Relaxed crystal structures

CsCuO2 (Cmcm), relaxed in r2SCAN+rVV10:
{"group": "Cmcm", "cell": {"a": 5.215, "b": 12.125, "c": 5.402}, "sites": [["Cs", "4c", 0, 0.3146, 0.25], ["Cu", "4c", 0, 0.0018, 0.25], ["O", "8f", 0, 0.1002, -0.0033]]}

Cs2Se2 (P-62m), relaxed in r2SCAN+rVV10:
{"group": "P-62m", "cell": {"a": 9.8, "c": 6.224}, "sites": [["Cs", "3f", 0.3147, 0, 0], ["Cs", "3g", 0.6496, 0, 0.5], ["Se", "2e", 0, 0, 0.3075], ["Se", "4h", "1/3", "2/3", 0.1936]]}

Cs2S2 (P-62m), relaxed in r2SCAN+rVV10:
{"group": "P-62m", "cell": {"a": 9.322, "c": 6.171}, "sites": [["Cs", "3f", 0.3051, 0, 0], ["Cs", "3g", 0.6416, 0, 0.5], ["S", "2e", 0, 0, 0.329], ["S", "4h", "1/3", "2/3", 0.1723]]}

CsRbSe2 (P-62m), relaxed in r2SCAN+rVV10:
{"group": "P-62m", "cell": {"a": 9.441, "c": 6.386}, "sites": [["Rb", "3f", 0.3119, 0, 0], ["Cs", "3g", 0.6429, 0, 0.5], ["Se", "2e", 0, 0, 0.3113], ["Se", "4h", "1/3", "2/3", 0.1882]]}

Cs3Se2S (P-62m), relaxed in r2SCAN+rVV10:
{"group": "P-62m", "cell": {"a": 9.584, "c": 6.29}, "sites": [["Cs", "3f", 0.2991, 0, 0], ["Cs", "3g", 0.6535, 0, 0.5], ["S", "2e", 0, 0, 0.3318], ["Se", "4h", "1/3", "2/3", 0.1912]]}

Cs3SeS2 (P-62m), relaxed in r2SCAN+rVV10:
{"group": "P-62m", "cell": {"a": 9.545, "c": 6.1}, "sites": [["Cs", "3f", 0.3214, 0, 0], ["Cs", "3g", 0.6385, 0, 0.5], ["Se", "2e", 0, 0, 0.3041], ["S", "4h", "1/3", "2/3", 0.1745]]}

Cs3Rb3Se2S4 (P-62m), relaxed in r2SCAN+rVV10:
{"group": "P-62m", "cell": {"a": 9.437, "c": 5.899}, "sites": [["Cs", "3f", 0.3235, 0, 0], ["Rb", "3g", 0.6433, 0, 0.5], ["Se", "2e", 0, 0, 0.2976], ["S", "4h", "1/3", "2/3", 0.1815]]}

Cs3SeS2 (P-62m), relaxed in r2SCAN:
{"group": "P-62m", "cell": {"a": 9.577, "c": 6.336}, "sites": [["Cs", "3f", 0.3185, 0, 0], ["Cs", "3g", 0.6365, 0, 0.5], ["Se", "2e", 0, 0, 0.3113], ["S", "4h", "1/3", "2/3", 0.1682]]}

Cs3SeS2 (P31m), relaxed in r2SCAN+rVV10:
{"group": "P31m", "cell": {"a": 9.461, "c": 6.214}, "sites": [["Cs", "3c", 0.3025, 0, 0], ["Cs", "3c", 0.6477, 0, 0.5219], ["S", "1a", 0, 0, 0.3351], ["S", "1a", 0, 0, 0.6752], ["S", "2b", "1/3", "2/3", 0.8285], ["Se", "2b", "1/3", "2/3", 0.194]]}

Cs3SeS2 (P2/m), relaxed in r2SCAN+rVV10:
{"group": "P2/m", "cell": {"a": 5.748, "b": 4.46, "c": 16.342, "beta": 93.2}, "sites": [["Cs", "2m", 0.357, 0, 0.0978], ["Cs", "2m", 0.8783, 0, 0.2439], ["Cs", "2m", 0.2551, 0, 0.4269], ["Se", "2n", 0.8804, 0.5, 0.0581], ["S", "2n", 0.4456, 0.5, 0.2834], ["S", "2n", 0.6918, 0.5, 0.3858]]}
